Relaxed structures from a DFT study of these cases:
- H2O adsorbed on a full inhibitor layer of 2,2,6,6-tetramethyl-3,5-heptanedione (enol) (bound by Hthd + OH* → C11H19O2* + H2O; 1.4 per nm²) on amorphous SiO2 with 4.1 OH per nm²
- the reaction C11H19O2* + H2O → Hthd + OH* at a full inhibitor layer of 2,2,6,6-tetramethyl-3,5-heptanedione (enol) (bound by Hthd + OH* → C11H19O2* + H2O; 1.4 per nm²) on amorphous SiO2 with 4.1 OH per nm²

They can include metastable forms and reference structures, such as a clean host or a free molecule. Learned potentials proposed many of the starting structures, and made any amorphous part.

A slab (C22H50O63Si29), relaxed in r2SCAN+rVV10 with the first 34 atoms held:
164
Lattice="12.0481 0 0 -0.1842 12.0409 0 0 0 30" pbc="T T F"
H 6.495 8.504 6
H 1.397 2.37 6.221
H 5.891 4.253 6.189
H 11.44 11.547 6.235
O 0.269 11.591 6.618
O 0.771 2.226 6.933
O 8.161 3.645 7.092
H 10.633 4.226 7.212
Si 6.606 3.958 7.436
Si 6.571 8.685 7.449
Si 0.771 0.764 7.654
O 7.192 10.182 7.744
H 2.94 4.14 7.884
Si 9.444 3.98 8.027
O 5.941 2.668 8.148
O 7.549 7.546 8.092
O 5.076 8.57 8.086
O 2.237 0.405 8.21
O 6.488 5.182 8.481
O 9.145 0.083 8.704
O 11.695 0.874 8.784
O 9.067 5.368 8.81
O 3.884 10.753 8.875
O 9.703 2.679 8.951
Si 7.654 6.183 8.968
Si 7.948 10.878 9.001
Si 3.326 0.06 9.346
Si 10.2 1.178 9.301
Si 4.285 9.267 9.312
O 8.806 9.659 9.647
O 2.968 8.441 9.835
O 6.863 11.426 10.101
O 5.329 9.28 10.562
O 2.308 11.819 10.685
Si 2.992 4.294 9.338
O 3.003 5.891 9.478
O 4.478 1.158 9.661
Si 5.36 2.516 9.664
O 4.359 3.731 9.993
O 1.765 3.617 10.162
O 7.33 6.459 10.527
Si 2.85 7.026 10.587
O 6.551 2.636 10.774
O 10.308 1.064 10.896
Si 9.192 9.499 11.222
O 1.416 6.798 11.316
O 10.658 10.071 11.494
O 11.737 3.186 11.646
O 4.139 7.036 11.587
Si 1.302 3.31 11.691
O 9.016 7.988 11.745
Si 7.078 11.499 11.703
O 9.056 3.152 11.861
Si 4.979 8.4 11.921
Si 10.448 2.261 11.983
Si 7.583 2.447 12.013
Si 7.685 7.083 11.97
Si 2.02 0.312 12.127
O 7.907 0.869 12.092
O 8.15 10.367 12.113
O 2.034 1.942 12.205
O 0.321 11.884 12.335
O 6.417 7.961 12.521
O 1.711 4.578 12.656
O 5.811 11.313 12.688
Si 1.192 6.124 12.783
Si 11.442 10.653 12.783
O 3.993 9.252 12.878
O 8.012 5.955 13.063
O 0.332 9.4 13.216
O 2.755 11.63 13.253
O 10.624 1.67 13.434
O 11.745 6.111 13.415
O 7.022 2.848 13.477
O 1.949 7.205 13.757
H 9.258 3.87 13.87
O 10.442 11.225 13.928
Si 3.376 10.298 13.951
H 5.215 5.628 14.154
H 7.862 10.207 14.215
Si 1.15 8.534 14.31
Si 5.933 11.341 14.34
Si 8.547 5.803 14.594
Si 10.252 0.629 14.689
O 9.173 4.309 14.728
H 2.565 1.558 14.843
H 3.612 5.337 14.835
O 9.704 6.916 14.835
O 7.155 10.414 14.836
O 6.184 0.812 14.855
O 8.749 1.272 14.918
Si 7.297 1.986 14.86
Si 11.287 6.578 14.928
O 2.273 9.544 14.883
O 4.555 10.751 14.941
H 1.371 2.863 15.031
C 4.683 5.244 15.024
H 4.929 4.187 15.138
H 5.387 7.907 15.241
O 0.042 7.954 15.338
C 2.132 2.274 15.542
O 7.24 6.128 15.497
O 11.57 1.331 15.573
H 3.723 7.67 15.802
H 2.929 2.947 15.862
O 11.658 5.443 16.012
O 7.002 2.908 16.145
C 4.773 7.528 16.059
O 9.702 11.67 16.204
C 5.034 6.031 16.297
C 0.348 0.742 16.395
H 9.488 8.613 16.518
C 6.511 5.887 16.581
H 7.761 3.009 16.749
H 9.801 3.257 16.664
H 10.969 5.363 16.702
C 1.557 1.567 16.773
H 2.765 11.925 16.805
H 8.212 9.785 16.85
H 4.993 8.118 16.952
C 10.578 11.128 16.965
C -0.138 11.562 16.971
H 9.542 1.824 17.125
H 3.113 5.613 17.159
O 9.294 5.562 17.219
H 0.329 3.299 17.28
C 9.022 9.214 17.298
C 2.645 0.722 17.436
O 9.467 2.741 17.415
C 4.163 5.531 17.448
H 3.525 1.347 17.596
H 0.583 11.084 17.61
H 4.375 4.483 17.675
C 1.044 2.634 17.764
C 7.035 5.635 17.811
H 11.729 8.758 17.853
H 8.602 8.533 18.041
C 10.044 10.132 17.976
H 1.893 3.232 18.1
C 8.435 5.516 18.11
H 2.33 0.336 18.407
H 4.301 6.123 18.356
H 0.573 2.175 18.636
H 6.332 5.498 18.616
C 11.158 9.299 18.61
H 8.519 11.55 18.624
H 10.697 4.293 19.137
C 9.337 10.973 19.058
H 11.842 9.905 19.207
H 10.873 6.048 19.253
H 10.709 8.563 19.279
H 10.032 11.658 19.55
H 8.447 3.19 19.582
C 8.845 5.329 19.577
C 10.361 5.181 19.674
H 8.921 10.304 19.814
H 8.866 7.469 20.013
C 8.169 4.075 20.153
H 7.081 4.16 20.156
H 7.31 6.699 20.334
C 8.39 6.558 20.38
H 10.653 5.083 20.721
H 8.495 3.939 21.187
H 8.671 6.429 21.428

A slab (C22H50O63Si29), relaxed in r2SCAN+rVV10 with the first 34 atoms held:
164
Lattice="12.0481 0 0 -0.1842 12.0409 0 0 0 30" pbc="T T F"
H 6.495 8.504 6
H 1.397 2.37 6.221
H 5.891 4.253 6.189
H 11.44 11.547 6.235
O 0.269 11.591 6.618
O 0.771 2.226 6.933
O 8.161 3.645 7.092
H 10.633 4.226 7.212
Si 6.606 3.958 7.436
Si 6.571 8.685 7.449
Si 0.771 0.764 7.654
O 7.192 10.182 7.744
H 2.94 4.14 7.884
Si 9.444 3.98 8.027
O 5.941 2.668 8.148
O 7.549 7.546 8.092
O 5.076 8.57 8.086
O 2.237 0.405 8.21
O 6.488 5.182 8.481
O 9.145 0.083 8.704
O 11.695 0.874 8.784
O 9.067 5.368 8.81
O 3.884 10.753 8.875
O 9.703 2.679 8.951
Si 7.654 6.183 8.968
Si 7.948 10.878 9.001
Si 3.326 0.06 9.346
Si 10.2 1.178 9.301
Si 4.285 9.267 9.312
O 8.806 9.659 9.647
O 2.968 8.441 9.835
O 6.863 11.426 10.101
O 5.329 9.28 10.562
O 2.308 11.819 10.685
Si 2.993 4.296 9.338
O 3.004 5.892 9.479
O 4.477 1.158 9.661
Si 5.36 2.516 9.663
O 4.36 3.732 9.993
O 1.767 3.619 10.163
O 7.33 6.46 10.526
Si 2.85 7.026 10.587
O 6.551 2.635 10.773
O 10.308 1.063 10.896
Si 9.192 9.498 11.222
O 1.417 6.799 11.318
O 10.66 10.068 11.492
O 11.737 3.189 11.641
O 4.138 7.038 11.589
Si 1.302 3.312 11.692
O 9.016 7.988 11.745
Si 7.08 11.499 11.703
O 9.057 3.153 11.858
Si 4.98 8.401 11.922
Si 10.45 2.262 11.979
Si 7.584 2.447 12.011
Si 7.686 7.082 11.971
Si 2.019 0.313 12.127
O 7.91 0.87 12.089
O 8.152 10.367 12.113
O 2.032 1.943 12.205
O 0.319 11.886 12.331
O 6.417 7.96 12.522
O 1.708 4.58 12.659
O 5.814 11.316 12.691
Si 1.19 6.127 12.785
Si 11.442 10.654 12.781
O 3.995 9.254 12.88
O 8.015 5.954 13.06
O 0.334 9.406 13.22
O 2.752 11.63 13.255
O 10.627 1.674 13.431
O 11.743 6.116 13.415
O 7.023 2.847 13.475
H 9.27 3.868 13.82
O 1.947 7.208 13.759
O 10.439 11.226 13.923
Si 3.377 10.3 13.952
H 5.195 5.621 14.168
H 7.868 10.213 14.226
Si 1.149 8.538 14.314
Si 5.936 11.344 14.343
Si 8.555 5.776 14.588
Si 10.261 0.632 14.685
O 9.199 4.289 14.688
H 2.638 1.554 14.836
O 7.154 10.412 14.842
O 6.192 0.814 14.859
O 8.755 1.266 14.917
Si 7.307 1.988 14.858
H 3.598 5.348 14.872
Si 11.288 6.575 14.933
O 9.701 6.896 14.854
O 2.275 9.546 14.886
O 4.556 10.757 14.941
H 1.417 2.836 14.999
C 4.67 5.248 15.048
H 4.91 4.19 15.166
H 5.423 7.899 15.229
O 0.038 7.957 15.339
C 2.178 2.261 15.526
O 7.241 6.076 15.49
O 11.592 1.327 15.558
H 3.76 7.702 15.807
H 2.954 2.949 15.865
O 11.674 5.448 16.02
O 7.021 2.92 16.138
C 4.809 7.542 16.057
O 9.724 11.682 16.209
C 5.044 6.042 16.31
C 0.383 0.72 16.353
H 9.519 8.604 16.5
C 6.521 5.873 16.584
C 1.588 1.545 16.745
H 10.962 5.319 16.679
H 7.76 2.962 16.773
H 9.823 3.143 16.804
H 8.247 9.776 16.848
H 2.808 11.914 16.784
H 5.05 8.137 16.94
C 10.615 11.114 16.936
C -0.095 11.525 16.903
H 9.492 1.694 17.16
H 0.367 3.286 17.236
O 9.293 5.443 17.197
H 3.122 5.666 17.189
C 9.062 9.203 17.287
C 2.67 0.7 17.419
O 9.43 2.595 17.499
C 4.172 5.572 17.473
H 0.637 11.029 17.514
H 3.542 1.33 17.602
C 1.059 2.607 17.734
H 4.369 4.523 17.712
C 7.049 5.634 17.815
H 11.769 8.739 17.819
H 8.649 8.521 18.033
C 10.092 10.121 17.954
H 1.906 3.193 18.099
C 8.445 5.467 18.102
H 2.34 0.301 18.38
H 4.325 6.173 18.372
H 0.56 2.146 18.588
H 6.35 5.539 18.63
C 11.211 9.289 18.579
H 8.565 11.53 18.62
C 9.395 10.962 19.043
H 10.697 4.223 19.134
H 10.906 5.978 19.204
H -0.142 9.9 19.159
H 10.771 8.563 19.264
H 10.092 11.655 19.519
H 8.429 3.176 19.622
C 8.868 5.307 19.568
C 10.382 5.131 19.651
H 8.998 10.292 19.809
H 8.941 7.453 19.965
C 8.173 4.078 20.176
H 7.087 4.186 20.187
H 7.37 6.724 20.313
C 8.448 6.56 20.352
H 10.685 5.054 20.698
H 8.505 3.959 21.21
H 8.736 6.442 21.399

A slab (C22H48O62Si29), relaxed in r2SCAN+rVV10 with the first 34 atoms held:
161
Lattice="12.0481 0 0 -0.1842 12.0409 0 0 0 30" pbc="T T F"
H 6.495 8.504 6
H 1.397 2.37 6.221
H 5.891 4.253 6.189
H 11.44 11.547 6.235
O 0.269 11.591 6.618
O 0.771 2.226 6.933
O 8.161 3.645 7.092
H 10.633 4.226 7.212
Si 6.606 3.958 7.436
Si 6.571 8.685 7.449
Si 0.771 0.764 7.654
O 7.192 10.182 7.744
H 2.94 4.14 7.884
Si 9.444 3.98 8.027
O 5.941 2.668 8.148
O 7.549 7.546 8.092
O 5.076 8.57 8.086
O 2.237 0.405 8.21
O 6.488 5.182 8.481
O 9.145 0.083 8.704
O 11.695 0.874 8.784
O 9.067 5.368 8.81
O 3.884 10.753 8.875
O 9.703 2.679 8.951
Si 7.654 6.183 8.968
Si 7.948 10.878 9.001
Si 3.326 0.06 9.346
Si 10.2 1.178 9.301
Si 4.285 9.267 9.312
O 8.806 9.659 9.647
O 2.968 8.441 9.835
O 6.863 11.426 10.101
O 5.329 9.28 10.562
O 2.308 11.819 10.685
Si 2.997 4.295 9.34
O 3.006 5.891 9.486
O 4.478 1.158 9.663
Si 5.365 2.515 9.665
O 4.366 3.732 9.994
O 1.775 3.616 10.169
O 7.319 6.468 10.519
Si 2.848 7.028 10.592
O 6.559 2.64 10.775
O 10.322 1.058 10.894
Si 9.196 9.498 11.219
O 1.415 6.799 11.323
O 10.673 10.05 11.472
O 11.741 3.184 11.641
O 4.133 7.044 11.597
Si 1.304 3.308 11.695
O 9.023 7.985 11.734
Si 7.088 11.492 11.71
O 9.077 3.138 11.881
Si 4.981 8.405 11.924
Si 10.471 2.239 11.994
Si 7.597 2.43 12.005
Si 7.684 7.096 11.957
Si 2.021 0.31 12.127
O 7.941 0.862 12.052
O 8.158 10.362 12.11
O 2.031 1.939 12.214
O 0.328 11.864 12.321
O 6.417 7.964 12.52
O 1.699 4.576 12.666
O 5.841 11.359 12.736
Si 1.181 6.122 12.787
Si 11.459 10.624 12.76
O 4.009 9.265 12.887
O 8.017 5.959 13.032
O 0.348 9.373 13.202
O 2.753 11.629 13.254
O 10.683 1.641 13.438
O 11.727 6.129 13.409
O 7.039 2.803 13.478
H 9.242 3.889 13.636
O 1.948 7.186 13.772
O 10.46 11.183 13.907
Si 3.376 10.303 13.956
H 5.072 5.58 14.231
Si 1.151 8.52 14.315
Si 5.935 11.366 14.392
O 9.226 4.251 14.538
Si 8.562 5.729 14.543
H 7.993 10.45 14.604
Si 10.292 0.583 14.679
O 8.764 1.146 14.839
O 6.206 0.83 14.948
H 2.631 1.405 14.903
Si 7.369 1.952 14.859
Si 11.284 6.557 14.942
O 9.685 6.845 14.905
O 2.274 9.536 14.883
O 7.088 10.369 14.918
H 1.427 2.707 15.018
H 3.514 5.414 15.048
O 4.54 10.779 14.954
H 5.549 7.896 15.111
C 4.591 5.29 15.165
H 4.807 4.235 15.346
O 0.035 7.94 15.341
O 7.219 5.944 15.437
O 11.585 1.252 15.594
C 2.174 2.137 15.569
H 3.894 7.864 15.746
H 2.958 2.823 15.894
O 11.687 5.44 16.029
C 4.936 7.647 15.978
O 7.231 2.887 16.167
O 9.711 11.554 16.17
H 7.981 3.485 16.294
C 5.069 6.159 16.342
C 0.352 0.645 16.414
H 10.926 5.053 16.501
H 9.359 8.568 16.534
C 6.535 5.881 16.569
C 1.565 1.462 16.802
H 5.246 8.289 16.806
H 2.761 11.815 16.895
H 8.123 9.751 16.969
C 10.567 11.031 16.953
C -0.144 11.466 16.979
O 9.214 5.003 17.056
H 0.337 3.208 17.234
H 3.166 6.029 17.323
C 8.953 9.163 17.354
C 2.627 0.62 17.507
C 4.215 5.851 17.57
H 0.567 10.985 17.625
H 3.506 1.242 17.688
C 1.039 2.556 17.753
C 7.088 5.63 17.789
H 11.665 8.621 17.818
H 4.319 4.807 17.874
C 8.449 5.243 18.007
C 10.029 10.052 17.983
H 1.88 3.166 18.091
H 8.569 8.475 18.111
H 4.467 6.492 18.418
H 2.28 0.248 18.473
H 0.552 2.12 18.629
H 6.424 5.657 18.636
C 11.132 9.182 18.588
H 8.589 11.537 18.668
H 10.785 4.039 18.86
H 10.931 5.783 19.067
C 9.388 10.922 19.083
H 8.585 2.865 19.223
H 11.853 9.765 19.164
H 10.677 8.465 19.274
C 8.93 5.007 19.44
C 10.451 4.884 19.461
H 10.128 11.573 19.555
H 8.963 10.271 19.85
H 7.211 3.732 19.916
C 8.301 3.677 19.895
H 8.89 7.099 20.051
C 8.488 6.137 20.376
H 7.404 6.229 20.439
H 10.793 4.732 20.487
H 8.653 3.434 20.9
H 8.863 5.939 21.383

A slab (C11H30O61Si29), relaxed in r2SCAN+rVV10 with the first 34 atoms held:
131
Lattice="12.0481 0 0 -0.1842 12.0409 0 0 0 30" pbc="T T F"
H 6.495 8.504 6
H 1.397 2.37 6.221
H 5.891 4.253 6.189
H 11.44 11.547 6.235
O 0.269 11.591 6.618
O 0.771 2.226 6.933
O 8.161 3.645 7.092
H 10.633 4.226 7.212
Si 6.606 3.958 7.436
Si 6.571 8.685 7.449
Si 0.771 0.764 7.654
O 7.192 10.182 7.744
H 2.94 4.14 7.884
Si 9.444 3.98 8.027
O 5.941 2.668 8.148
O 7.549 7.546 8.092
O 5.076 8.57 8.086
O 2.237 0.405 8.21
O 6.488 5.182 8.481
O 9.145 0.083 8.704
O 11.695 0.874 8.784
O 9.067 5.368 8.81
O 3.884 10.753 8.875
O 9.703 2.679 8.951
Si 7.654 6.183 8.968
Si 7.948 10.878 9.001
Si 3.326 0.06 9.346
Si 10.2 1.178 9.301
Si 4.285 9.267 9.312
O 8.806 9.659 9.647
O 2.968 8.441 9.835
O 6.863 11.426 10.101
O 5.329 9.28 10.562
O 2.308 11.819 10.685
Si 3.019 4.302 9.334
O 3.01 5.895 9.485
O 4.473 1.164 9.662
Si 5.366 2.514 9.665
O 4.39 3.749 9.989
O 1.812 3.596 10.155
O 7.318 6.459 10.521
Si 2.845 7.029 10.593
O 6.554 2.624 10.783
O 10.352 1.086 10.898
Si 9.191 9.484 11.217
O 1.408 6.798 11.313
O 11.742 3.276 11.546
O 10.666 10.037 11.485
O 4.129 7.045 11.599
Si 1.314 3.322 11.675
O 9.02 7.972 11.73
Si 7.095 11.491 11.709
O 9.067 3.162 11.844
Si 10.493 2.331 11.919
Si 4.976 8.407 11.926
O 7.99 0.853 12.011
Si 7.604 2.412 11.998
Si 7.678 7.088 11.96
Si 2.009 0.295 12.136
O 8.149 10.345 12.11
O 1.968 1.928 12.215
O 0.322 11.822 12.347
O 6.416 7.964 12.514
O 1.708 4.58 12.649
O 5.859 11.382 12.743
Si 1.176 6.123 12.781
Si 11.434 10.598 12.79
O 4.009 9.276 12.881
O 8.014 5.961 13.042
O 0.27 9.344 13.287
O 2.751 11.628 13.259
O 10.783 1.796 13.399
O 11.723 6.122 13.405
O 7.08 2.75 13.487
H 9.241 3.901 13.543
O 1.95 7.186 13.757
O 10.382 11.214 13.882
Si 3.371 10.301 13.966
Si 1.143 8.489 14.355
H 7.932 10.3 14.381
Si 5.946 11.342 14.405
Si 10.321 0.682 14.477
O 9.274 4.22 14.458
H 4.981 5.339 14.509
Si 8.578 5.683 14.539
O 8.77 1.006 14.771
Si 7.404 1.895 14.869
O 2.27 9.521 14.878
O 7.122 10.353 14.897
O 6.225 0.799 14.983
Si 11.296 6.501 14.962
O 9.692 6.787 14.96
H 5.608 7.745 14.991
O 4.547 10.761 14.954
H 3.475 5.46 15.427
O 7.234 5.786 15.448
O 0.067 7.859 15.39
C 4.541 5.241 15.501
O 11.239 0.768 15.804
H 4.665 4.209 15.834
H 4.033 7.904 15.786
C 5.083 7.656 15.941
O 11.707 5.329 15.986
H 11.307 1.621 16.238
O 7.352 2.813 16.181
H 8.075 3.446 16.319
H 10.952 4.927 16.458
C 5.18 6.228 16.498
C 6.644 5.882 16.634
H 5.508 8.386 16.633
O 9.27 4.763 17.048
H 3.377 6.354 17.651
C 7.283 5.717 17.824
C 4.434 6.148 17.828
C 8.634 5.269 17.993
H 4.513 5.154 18.274
H 4.796 6.888 18.544
H 11.314 5.549 18.666
H 6.707 5.921 18.711
H 10.807 3.888 18.985
H 9.733 7.494 19.215
C 10.722 4.92 19.331
C 9.265 5.369 19.38
C 9.185 6.82 19.875
H 8.157 7.176 19.941
H 8.474 3.418 19.961
C 8.478 4.446 20.328
H 11.154 4.981 20.332
H 7.444 4.769 20.451
H 9.63 6.885 20.871
H 8.953 4.458 21.312
